Relaxed surfaces of TaNb4C5 (Immm)

Miller indices refer to the conventional cell with roughly a = 3.2 Å, b = 4.5 Å, c = 16.0 Å. A slab's termination, or an adsorbate's site, needn't be the most stable one. Unless it was free, the lattice is the bulk crystal's, which may come from another functional.

A (105) slab with CO added as an adsorbate (41 C, 32 Nb, 1 O and 8 Ta atoms), relaxed in RPBE with the first 40 atoms held:
82
Lattice="9.0113 0 0 -2.2528 11.2509 0 0 0 21.6745" pbc="T T F"
C 2.253 0.005 6.159
C 6.758 0.005 6.159
C 0 2.24 6.167
C 4.506 2.24 6.167
C 2.253 4.503 6.165
C 6.758 4.503 6.165
C 0 6.757 6.166
C 4.506 6.757 6.166
C 2.253 9.02 6.187
C 6.758 9.02 6.187
Ta 0 0.006 6.348
Ta 4.506 0.006 6.348
Nb 2.253 2.26 6.352
Nb 6.758 2.26 6.352
Nb 0 4.503 6.35
Nb 4.506 4.503 6.35
Nb 2.253 6.752 6.362
Nb 6.758 6.752 6.362
Nb 0 9.004 6.354
Nb 4.506 9.004 6.354
C 2.253 2.261 8.409
C 6.758 2.261 8.409
C 0 4.498 8.402
C 4.506 4.498 8.402
C 2.253 6.767 8.43
C 6.758 6.767 8.43
C 0 9.007 8.41
C 4.506 9.007 8.41
C 2.253 11.244 8.4
C 6.758 11.244 8.4
Nb 2.253 0.017 8.539
Nb 6.758 0.017 8.539
Nb 0 2.247 8.529
Nb 4.506 2.247 8.529
Nb 2.253 4.513 8.519
Nb 6.758 4.513 8.519
Nb 0 6.746 8.521
Nb 4.506 6.746 8.521
Ta 2.253 9.004 8.527
Ta 6.758 9.004 8.527
Nb 2.255 2.247 10.637
Nb 6.758 2.265 10.629
Nb -0.005 4.499 10.625
Nb 4.511 4.484 10.618
Nb -0.001 9.018 10.559
Nb 4.506 9.02 10.636
Ta 2.225 6.772 10.656
Ta 6.786 6.775 10.655
Nb -2.229 11.238 10.666
Nb 2.228 11.234 10.666
C 2.251 0.006 10.778
C 6.76 0.016 10.759
C 4.506 2.244 10.758
C 0 2.251 10.757
C 2.254 4.517 10.765
C 6.757 4.524 10.767
C 4.504 6.749 10.752
C 0.002 6.759 10.769
C 2.257 8.993 10.751
C 6.755 8.997 10.751
Nb 6.761 0.043 12.809
Nb 4.524 2.249 12.814
Nb -0.018 2.265 12.813
Ta 2.271 4.493 12.815
Ta 6.742 4.507 12.819
Nb 4.503 6.72 12.804
Nb 2.347 9.009 12.838
Nb 6.663 9.007 12.838
Nb 2.248 0.093 12.855
Nb 0.005 6.67 12.85
C 2.253 2.246 13.003
C 6.76 2.27 12.998
C 0 4.526 13.012
C 4.505 4.504 13.004
C 2.243 6.748 12.995
C 6.767 6.751 12.997
C 4.505 9.006 12.996
C -2.241 11.246 13.014
C 2.242 11.245 13.015
C 0 8.992 13.761
C -0.001 8.997 15.085
O -0.003 9 16.274

A (105) slab with CO added as an adsorbate (41 C, 32 Nb, 1 O and 8 Ta atoms), relaxed in RPBE with the first 40 atoms held:
82
Lattice="9.0113 0 0 -2.2528 11.2509 0 0 0 21.6745" pbc="T T F"
C 2.253 0.005 6.159
C 6.758 0.005 6.159
C 0 2.24 6.167
C 4.506 2.24 6.167
C 2.253 4.503 6.165
C 6.758 4.503 6.165
C 0 6.757 6.166
C 4.506 6.757 6.166
C 2.253 9.02 6.187
C 6.758 9.02 6.187
Ta 0 0.006 6.348
Ta 4.506 0.006 6.348
Nb 2.253 2.26 6.352
Nb 6.758 2.26 6.352
Nb 0 4.503 6.35
Nb 4.506 4.503 6.35
Nb 2.253 6.752 6.362
Nb 6.758 6.752 6.362
Nb 0 9.004 6.354
Nb 4.506 9.004 6.354
C 2.253 2.261 8.409
C 6.758 2.261 8.409
C 0 4.498 8.402
C 4.506 4.498 8.402
C 2.253 6.767 8.43
C 6.758 6.767 8.43
C 0 9.007 8.41
C 4.506 9.007 8.41
C 2.253 11.244 8.4
C 6.758 11.244 8.4
Nb 2.253 0.017 8.539
Nb 6.758 0.017 8.539
Nb 0 2.247 8.529
Nb 4.506 2.247 8.529
Nb 2.253 4.513 8.519
Nb 6.758 4.513 8.519
Nb 0 6.746 8.521
Nb 4.506 6.746 8.521
Ta 2.253 9.004 8.527
Ta 6.758 9.004 8.527
Nb 4.517 0.007 10.644
Nb 6.758 2.245 10.636
Ta 6.761 6.767 10.638
Nb -0.01 9.014 10.641
Nb 4.516 9.032 10.646
Nb 6.746 11.24 10.65
Nb 2.256 2.312 10.664
Nb 0.054 4.493 10.651
C 2.253 4.519 10.711
Nb 4.452 4.49 10.652
Ta 2.249 6.714 10.663
C 2.25 8.986 10.74
C 6.761 8.993 10.743
C 2.256 0.021 10.764
C 6.755 0.011 10.768
C -0.001 2.249 10.765
C 4.508 2.252 10.765
C 6.76 4.516 10.765
C -0.002 6.755 10.765
C 4.507 6.757 10.764
Nb 2.258 0.007 12.812
Nb -0.016 2.231 12.817
Nb 4.526 2.234 12.819
Ta 6.76 4.506 12.81
Nb -0.018 6.774 12.818
Nb 4.521 6.778 12.814
Nb 2.246 9.009 12.802
Nb 6.762 9.017 12.81
Nb 4.502 11.248 12.823
Ta 2.254 4.502 12.918
C 4.507 0.006 13.005
C 9.009 0.005 13.005
C 2.252 2.252 12.996
C 6.759 2.267 13.004
C -0.016 4.506 13.006
C 4.524 4.506 13.005
C 6.758 6.744 12.985
C 2.254 6.762 12.975
C -0.001 9.006 13.002
C 4.507 9.007 13.003
C 2.277 4.505 15.124
O 2.297 4.505 16.278

A (105) slab with CO added as an adsorbate (41 C, 32 Nb, 1 O and 8 Ta atoms), relaxed in RPBE with the first 40 atoms held:
82
Lattice="9.0113 0 0 -2.2528 11.2509 0 0 0 21.6745" pbc="T T F"
C 2.253 0.005 6.159
C 6.758 0.005 6.159
C 0 2.24 6.167
C 4.506 2.24 6.167
C 2.253 4.503 6.165
C 6.758 4.503 6.165
C 0 6.757 6.166
C 4.506 6.757 6.166
C 2.253 9.02 6.187
C 6.758 9.02 6.187
Ta 0 0.006 6.348
Ta 4.506 0.006 6.348
Nb 2.253 2.26 6.352
Nb 6.758 2.26 6.352
Nb 0 4.503 6.35
Nb 4.506 4.503 6.35
Nb 2.253 6.752 6.362
Nb 6.758 6.752 6.362
Nb 0 9.004 6.354
Nb 4.506 9.004 6.354
C 2.253 2.261 8.409
C 6.758 2.261 8.409
C 0 4.498 8.402
C 4.506 4.498 8.402
C 2.253 6.767 8.43
C 6.758 6.767 8.43
C 0 9.007 8.41
C 4.506 9.007 8.41
C 2.253 11.244 8.4
C 6.758 11.244 8.4
Nb 2.253 0.017 8.539
Nb 6.758 0.017 8.539
Nb 0 2.247 8.529
Nb 4.506 2.247 8.529
Nb 2.253 4.513 8.519
Nb 6.758 4.513 8.519
Nb 0 6.746 8.521
Nb 4.506 6.746 8.521
Ta 2.253 9.004 8.527
Ta 6.758 9.004 8.527
Nb 0.002 0.011 10.65
Nb 2.243 2.253 10.633
Nb 6.771 2.265 10.638
Nb -0.008 4.481 10.626
Nb 4.514 4.497 10.62
Ta 6.755 6.754 10.639
Ta 2.256 6.802 10.667
Nb 0.055 9.023 10.675
C 2.253 8.992 10.693
Nb 4.451 9.021 10.675
C 6.759 8.996 10.739
Nb 2.25 11.198 10.68
C 2.251 0.011 10.773
C 6.76 0.013 10.772
C 4.503 2.242 10.76
C 0.004 2.252 10.763
C 2.256 4.524 10.767
C 6.756 4.518 10.771
C -0.002 6.755 10.765
C 4.507 6.757 10.767
Nb 2.236 0.022 12.825
Nb 6.776 0.025 12.822
Nb 4.504 2.249 12.812
Nb 0.006 2.26 12.821
Ta 2.259 4.508 12.816
Ta 6.754 4.499 12.824
Nb -0.016 6.743 12.817
Nb 4.52 6.745 12.821
Nb 6.758 9.01 12.801
Nb 2.252 9.015 12.919
C 0 0.012 13.007
C 4.506 0.033 13.003
C 2.252 2.273 13.002
C 6.76 2.274 13.003
C -0.001 4.504 13.011
C 4.507 4.505 13.011
C 2.253 6.722 12.979
C 6.759 6.739 12.984
C -0.02 9.005 12.999
C 4.526 9.006 12.999
C 2.254 9.02 15.137
O 2.257 9.027 16.29

A (010) slab with CO added as an adsorbate (41 C, 32 Nb, 1 O and 8 Ta atoms), relaxed in RPBE with the first 40 atoms held:
82
Lattice="6.3595 0 0 0 15.9236 0 0 0 21.6585" pbc="T T F"
C 1.59 1.571 6.164
C 4.77 1.571 6.164
C 1.59 4.768 6.157
C 4.77 4.768 6.157
C 1.59 7.962 6.163
C 4.77 7.962 6.163
C 1.59 11.155 6.157
C 4.77 11.155 6.157
C 1.59 14.353 6.164
C 4.77 14.353 6.164
Nb 0 3.174 6.347
Nb 3.18 3.174 6.347
Nb 0 6.363 6.336
Nb 3.18 6.363 6.336
Nb 0 9.561 6.336
Nb 3.18 9.561 6.336
Nb 0 12.75 6.347
Nb 3.18 12.75 6.347
Ta 0 0 6.367
Ta 3.18 0 6.367
C 0 0 8.424
C 3.18 0 8.424
C 0 3.195 8.401
C 3.18 3.195 8.401
C 0 6.386 8.394
C 3.18 6.386 8.394
C 0 9.537 8.394
C 3.18 9.537 8.394
C 0 12.728 8.401
C 3.18 12.728 8.401
Nb 1.59 1.608 8.539
Nb 4.77 1.608 8.539
Nb 1.59 4.785 8.516
Nb 4.77 4.785 8.516
Ta 1.59 7.962 8.502
Ta 4.77 7.962 8.502
Nb 1.59 11.139 8.516
Nb 4.77 11.139 8.516
Nb 1.59 14.315 8.539
Nb 4.77 14.315 8.539
Nb 3.188 3.173 10.636
Nb 6.351 3.173 10.636
Nb 3.231 6.389 10.645
Nb 6.308 6.389 10.645
Nb 3.231 9.534 10.645
Nb 6.308 9.534 10.645
Nb 3.187 12.751 10.636
Nb 6.351 12.751 10.636
Ta 0.005 0 10.654
Ta 3.175 0 10.654
C 1.59 4.785 10.749
C 1.59 7.962 10.737
C 4.77 7.962 10.679
C 1.59 11.138 10.748
C 1.59 1.581 10.759
C 4.77 1.571 10.763
C 4.77 4.761 10.756
C 4.769 11.162 10.756
C 1.59 14.342 10.759
C 4.77 14.353 10.763
Nb 1.59 1.604 12.817
Nb 4.769 1.593 12.821
Nb 1.59 4.788 12.797
Nb 4.77 4.761 12.811
Ta 1.589 7.962 12.786
Nb 1.59 11.135 12.797
Nb 4.77 11.163 12.811
Nb 1.59 14.319 12.817
Nb 4.77 14.331 12.821
Ta 4.77 7.962 12.892
C 0 0 12.993
C 3.179 0 12.993
C 0 3.188 12.998
C 3.18 3.188 12.998
C 0.012 6.375 12.986
C 3.167 6.376 12.986
C 0.013 9.549 12.986
C 3.167 9.548 12.986
C 0 12.735 12.998
C 3.18 12.735 12.998
C 4.769 7.963 15.099
O 4.768 7.964 16.252

A (010) slab with CO added as an adsorbate (41 C, 32 Nb, 1 O and 8 Ta atoms), relaxed in RPBE with the first 40 atoms held:
82
Lattice="6.3595 0 0 0 15.9236 0 0 0 21.6585" pbc="T T F"
C 1.59 1.571 6.164
C 4.77 1.571 6.164
C 1.59 4.768 6.157
C 4.77 4.768 6.157
C 1.59 7.962 6.163
C 4.77 7.962 6.163
C 1.59 11.155 6.157
C 4.77 11.155 6.157
C 1.59 14.353 6.164
C 4.77 14.353 6.164
Nb 0 3.174 6.347
Nb 3.18 3.174 6.347
Nb 0 6.363 6.336
Nb 3.18 6.363 6.336
Nb 0 9.561 6.336
Nb 3.18 9.561 6.336
Nb 0 12.75 6.347
Nb 3.18 12.75 6.347
Ta 0 0 6.367
Ta 3.18 0 6.367
C 0 0 8.424
C 3.18 0 8.424
C 0 3.195 8.401
C 3.18 3.195 8.401
C 0 6.386 8.394
C 3.18 6.386 8.394
C 0 9.537 8.394
C 3.18 9.537 8.394
C 0 12.728 8.401
C 3.18 12.728 8.401
Nb 1.59 1.608 8.539
Nb 4.77 1.608 8.539
Nb 1.59 4.785 8.516
Nb 4.77 4.785 8.516
Ta 1.59 7.962 8.502
Ta 4.77 7.962 8.502
Nb 1.59 11.139 8.516
Nb 4.77 11.139 8.516
Nb 1.59 14.315 8.539
Nb 4.77 14.315 8.539
Nb 0.045 6.324 10.645
Nb 3.135 6.324 10.645
Nb 3.181 9.58 10.613
Nb 6.358 9.58 10.613
Nb 3.195 12.746 10.639
Nb 6.344 12.745 10.639
Ta 0.002 15.921 10.65
Ta 3.178 15.921 10.65
Nb 0.052 3.213 10.669
Nb 3.128 3.213 10.669
C 1.59 4.772 10.695
C 4.77 7.949 10.726
C 1.59 7.973 10.733
C 1.59 1.569 10.764
C 4.77 1.594 10.76
C 4.77 4.767 10.761
C 1.59 11.164 10.757
C 4.77 11.151 10.753
C 1.59 14.342 10.763
C 4.77 14.357 10.759
Nb 1.59 1.575 12.823
Nb 4.77 1.599 12.812
Nb 4.77 4.79 12.808
Ta 1.59 7.989 12.79
Ta 4.77 7.963 12.78
Nb 1.59 11.145 12.809
Nb 4.77 11.134 12.811
Nb 1.59 14.321 12.819
Nb 4.769 14.33 12.819
Nb 1.59 4.8 12.912
C 3.19 3.181 12.995
C 6.349 3.181 12.995
C 3.19 6.408 12.987
C 6.349 6.408 12.987
C 0 9.541 12.993
C 3.18 9.541 12.992
C 0 12.733 12.999
C 3.18 12.733 12.999
C -0.001 15.92 12.993
C 3.18 15.921 12.993
C 1.591 4.806 15.14
O 1.593 4.817 16.292

A (010) slab with CO added as an adsorbate (41 C, 32 Nb, 1 O and 8 Ta atoms), relaxed in RPBE with the first 40 atoms held:
82
Lattice="6.3595 0 0 0 15.9236 0 0 0 21.6585" pbc="T T F"
C 1.59 1.571 6.164
C 4.77 1.571 6.164
C 1.59 4.768 6.157
C 4.77 4.768 6.157
C 1.59 7.962 6.163
C 4.77 7.962 6.163
C 1.59 11.155 6.157
C 4.77 11.155 6.157
C 1.59 14.353 6.164
C 4.77 14.353 6.164
Nb 0 3.174 6.347
Nb 3.18 3.174 6.347
Nb 0 6.363 6.336
Nb 3.18 6.363 6.336
Nb 0 9.561 6.336
Nb 3.18 9.561 6.336
Nb 0 12.75 6.347
Nb 3.18 12.75 6.347
Ta 0 0 6.367
Ta 3.18 0 6.367
C 0 0 8.424
C 3.18 0 8.424
C 0 3.195 8.401
C 3.18 3.195 8.401
C 0 6.386 8.394
C 3.18 6.386 8.394
C 0 9.537 8.394
C 3.18 9.537 8.394
C 0 12.728 8.401
C 3.18 12.728 8.401
Nb 1.59 1.608 8.539
Nb 4.77 1.608 8.539
Nb 1.59 4.785 8.516
Nb 4.77 4.785 8.516
Ta 1.59 7.962 8.502
Ta 4.77 7.962 8.502
Nb 1.59 11.139 8.516
Nb 4.77 11.139 8.516
Nb 1.59 14.315 8.539
Nb 4.77 14.315 8.539
Nb 0 3.188 10.554
Nb 0 6.323 10.634
Nb 3.18 6.338 10.626
Nb 0 9.575 10.618
Nb 3.18 9.574 10.616
Nb 0 12.744 10.643
Nb 3.179 12.743 10.639
Ta 0 0.029 10.671
Ta 3.18 0.006 10.652
Nb 3.18 3.185 10.669
C 1.588 7.96 10.731
C 4.772 7.96 10.731
C 1.593 1.581 10.764
C 4.766 1.582 10.765
C 1.591 4.764 10.758
C 4.769 4.764 10.759
C 1.589 11.156 10.754
C 4.77 11.157 10.754
C 1.586 14.351 10.763
C 4.773 14.351 10.763
Nb 1.633 1.576 12.843
Nb 4.727 1.578 12.843
Nb 1.634 4.816 12.837
Nb 4.727 4.815 12.838
Ta 1.583 7.959 12.788
Ta 4.777 7.959 12.788
Nb 1.595 11.135 12.812
Nb 4.765 11.136 12.812
Nb 1.58 14.331 12.82
Nb 4.779 14.332 12.82
C 0 0.015 13.005
C 3.179 0.048 12.986
C 3.179 3.197 13.019
C 0 6.382 13.001
C 3.18 6.354 12.984
C 0 9.527 12.985
C 3.18 9.532 12.985
C 0 12.74 12.991
C 3.18 12.735 12.991
C 0 3.204 13.798
C 0.006 3.208 15.126
O 0.007 3.204 16.312

A (105) slab (25 C, 20 Nb and 5 Ta atoms), relaxed in r2SCAN:
50
Lattice="4.4788 0 0 -2.2394 11.1937 0 0 0 23.8838" pbc="T T F"
C 2.239 0.004 7.404
C 0 2.223 7.415
C 2.239 4.48 7.409
C 0 6.723 7.402
C 2.239 8.978 7.442
Ta 0 0.007 7.599
Nb 2.239 2.244 7.593
Nb 0 4.481 7.591
Nb 2.239 6.716 7.597
Nb 0 8.96 7.593
Nb 2.239 0.011 9.719
Nb 0 2.247 9.712
C 2.239 2.248 9.692
C 0 4.48 9.687
Nb 2.239 4.488 9.708
Nb 0 6.714 9.698
C 2.239 6.734 9.709
C 0 8.959 9.695
Ta 2.239 8.954 9.713
C 2.239 11.185 9.68
Nb 0 0.006 11.938
C 2.239 0.01 11.943
C 0 2.24 11.941
Nb 2.239 2.244 11.946
Nb 0 4.479 11.934
C 0 6.722 11.942
Ta 2.239 6.722 11.942
C 2.239 8.947 11.931
Nb 0 8.964 11.949
C 2.239 4.496 11.953
C 0 0.001 14.192
Nb 2.239 0.003 14.172
Nb 0 2.239 14.165
C 2.239 2.258 14.204
C 0 4.484 14.189
Ta 2.239 4.489 14.171
Nb 0 6.729 14.186
C 2.239 6.709 14.175
C 0 8.963 14.197
Nb 2.239 8.955 14.176
Nb 0 0.006 16.291
Ta 2.239 2.242 16.285
Nb 0 4.483 16.291
Nb 2.239 6.727 16.286
Nb 0 8.962 16.293
C 2.239 4.465 16.442
C 2.239 0.026 16.469
C 0 2.246 16.48
C 0 6.72 16.482
C 2.239 8.963 16.475

A (010) slab (25 C, 20 Nb and 5 Ta atoms), relaxed in r2SCAN:
50
Lattice="3.1642 0 0 0 15.8396 0 0 0 23.8576" pbc="T T F"
C 1.582 1.555 7.402
C 1.582 4.751 7.389
C 1.582 7.92 7.432
C 1.582 11.089 7.389
C 1.582 14.285 7.402
Ta 0 0 7.598
Nb 0 3.163 7.578
Nb 0 6.331 7.579
Nb 0 9.509 7.579
Nb 0 12.677 7.578
C 0 0 9.68
Nb 1.582 1.62 9.706
C 0 3.177 9.685
Nb 1.582 4.739 9.682
C 0 6.352 9.677
Ta 1.582 7.92 9.718
C 0 9.487 9.677
Nb 1.582 11.1 9.682
C 0 12.663 9.685
Nb 1.582 14.219 9.706
Ta 0 0 11.929
C 1.582 1.553 11.929
Nb 0 3.167 11.929
C 1.582 4.755 11.929
Nb 0 6.327 11.929
C 1.582 7.92 11.929
Nb 0 9.513 11.929
C 1.582 11.085 11.929
Nb 0 12.673 11.929
C 1.582 14.286 11.929
Ta 1.582 7.92 14.14
C 0 0 14.178
Nb 1.582 1.62 14.152
C 0 3.177 14.173
Nb 1.582 4.739 14.176
C 0 6.352 14.18
C 0 9.487 14.18
Nb 1.582 11.1 14.176
C 0 12.663 14.173
Nb 1.582 14.219 14.152
Ta 0 0 16.259
Nb 0 3.163 16.279
Nb 0 6.331 16.278
Nb 0 9.509 16.278
Nb 0 12.677 16.279
C 1.582 7.92 16.426
C 1.582 1.555 16.455
C 1.582 4.751 16.469
C 1.582 11.089 16.469
C 1.582 14.285 16.455

A (103) slab (20 C, 16 Nb and 4 Ta atoms), relaxed in r2SCAN:
40
Lattice="4.4788 0 0 -2.2394 9.2331 0 0 0 25.215" pbc="T T F"
C 2.24 2.555 7.406
Nb 0 2.461 7.58
C 0.001 0.477 7.943
Nb 2.239 0.49 8.165
C 0 7.572 8.472
Ta 2.239 7.642 8.702
C 2.239 5.492 9.085
Nb 0 5.56 9.195
C 0 3.266 9.523
Nb 2.239 3.382 9.454
Nb 0 1.076 10.191
C 2.239 1.095 10.157
C 2.239 8.133 10.725
Nb 0 8.151 10.77
C 0 5.974 11.26
Ta 2.239 5.979 11.291
Nb 0 3.784 11.727
C 2.24 3.821 11.752
C 0 1.636 12.316
Nb 2.239 1.645 12.299
C 0 8.698 12.899
Nb 2.239 8.689 12.916
Nb 0 6.55 13.488
C 2.239 6.513 13.463
Ta 2.24 4.355 13.924
C 0 4.359 13.955
Nb 0 2.183 14.445
C 2.24 2.2 14.49
Nb 2.24 0.024 15.024
C 0 0.005 15.058
C 0 7.068 15.692
Nb 2.239 6.951 15.761
Nb 0 4.774 16.02
C 2.24 4.841 16.13
Ta 2.24 2.691 16.513
C 0 2.761 16.743
Nb 0 0.61 17.05
C 2.239 0.623 17.272
Nb 0 7.872 17.635
C 2.239 7.778 17.809
